Relaxed point defects in CaGa2O4 (P21/c)

Each is one defect in a periodic cell, named by the atoms that it adds and removes. Nearby atoms may have rearranged, and its site needn't be the most stable one. Unless it was free, the lattice is the bulk crystal's, which may come from another functional.

Fe in place of one Ga atom (Ca16FeGa31O64, charge +2, atomic moments summing to 4.6 μB), relaxed in r2SCAN:
112
Lattice="7.9671 -8.8066 -0.0108 -7.9671 -8.8066 0.0108 -7.0845 0 -10.54" pbc="T T T"
O -4.951 -13.973 -10.099
O -13.404 -8.186 -10.081
O -5.427 -8.169 -10.061
O -4.891 -5.083 -10.14
O -11.243 -10.276 -9.995
O -3.272 -10.227 -10
O -6.107 -11.06 -9.755
O -6.133 -2.231 -9.807
Ga -1.623 -9.653 -9.398
Ga -9.606 -9.639 -9.408
Ga -12.87 -9.781 -9.287
Ga -4.89 -9.774 -9.275
Ca -7.177 -15.76 -9.173
Ga -9.082 -12.686 -9.177
Ga -5.826 -12.738 -9.069
Ca -7.212 -6.982 -9.138
Ca -3.52 -6.69 -9.092
Ga -9.1 -3.914 -9.133
Ga -5.86 -3.905 -9.115
Ca -11.504 -6.739 -9.023
O -7.482 -4.695 -8.686
O -7.49 -13.467 -8.646
O -9.479 -8.032 -8.482
O -1.508 -8.021 -8.501
O -1.181 -11.058 -8.281
O -9.129 -11.04 -8.297
O -2.318 -13.781 -8.204
O -2.323 -4.91 -8.222
O -12.332 -9.368 -7.557
O -5.452 -15.437 -7.5
O -4.378 -9.409 -7.534
O -5.362 -6.633 -7.517
O -5.217 -3.583 -7.38
O -5.18 -12.419 -7.332
O 0.82 -9.008 -7.163
O -7.144 -8.975 -7.144
Ca -3.112 -2.371 -6.915
Ca -7.364 -11.301 -6.757
Ca -3.107 -11.159 -6.803
Ga -8.844 -8.341 -6.75
Ga -0.864 -8.343 -6.774
Ca 0.549 -11.296 -6.667
Ga -5.508 -8.279 -6.635
Ga 2.442 -8.29 -6.639
Ga -1.816 -14.159 -6.465
Ga -1.706 -5.3 -6.54
Ga -5.079 -14.019 -6.404
Ga -5.146 -5.169 -6.44
O -0.715 -6.702 -5.965
O -8.664 -6.702 -5.944
O -1.25 -12.531 -5.739
O -9.712 -9.606 -5.733
O -1.707 -9.587 -5.722
O -3.419 -5.462 -5.689
O -1.063 -3.766 -5.733
O -3.452 -14.385 -5.637
O -6.035 -13.724 -4.781
O -5.307 -8.027 -4.83
O 2.59 -7.993 -4.834
O -6.055 -5.043 -4.836
O -3.679 -3.357 -4.849
O -6.343 -10.949 -4.662
O 1.62 -10.905 -4.618
O -3.715 -11.558 -4.489
Ga -2.018 -12.382 -4.076
Ga -1.948 -3.647 -4.119
Fe -5.289 -12.245 -4.036
Ga -5.399 -3.523 -4.012
Ga -9.518 -9.355 -3.932
Ga -1.545 -9.342 -3.913
Ca -7.709 -6.378 -3.851
Ca 0.261 -6.349 -3.876
Ga -6.147 -9.291 -3.812
Ga 1.755 -9.266 -3.801
Ca -3.966 -15.268 -3.605
Ca -3.975 -6.434 -3.611
O -7.857 -8.719 -3.423
O 0.074 -8.616 -3.398
O -1.895 -13.986 -3.178
O -1.856 -5.224 -3.166
O -1.547 -10.975 -2.993
O -2.699 -8.24 -2.997
O 5.338 -8.203 -3.03
O -1.711 -2.186 -3.046
O -4.725 -12.851 -2.433
O -5.962 -6.61 -2.26
O 1.963 -6.609 -2.276
O -4.764 -3.948 -2.338
O -5.542 -9.638 -2.084
O 2.41 -9.608 -2.081
O 0.421 -12.932 -1.851
O 0.408 -4.092 -1.848
Ca -3.508 -10.906 -1.568
Ga -1.224 -13.693 -1.455
Ca 4.411 -10.946 -1.506
Ga 1.989 -13.775 -1.37
Ca 0.141 -10.646 -1.36
Ga 1.96 -4.974 -1.402
Ga -1.227 -4.89 -1.427
Ca 0.097 -1.813 -1.385
Ga -2.171 -7.837 -1.261
Ga 5.784 -7.838 -1.267
Ga -5.441 -8.01 -1.16
Ga 2.501 -7.995 -1.161
O -0.959 -15.368 -0.757
O 4.137 -7.263 -0.688
O -0.956 -6.565 -0.735
O -3.815 -7.319 -0.612
O -1.642 -9.443 -0.485
O 6.306 -9.442 -0.495
O -2.168 -12.491 -0.443
O -2.167 -3.694 -0.408
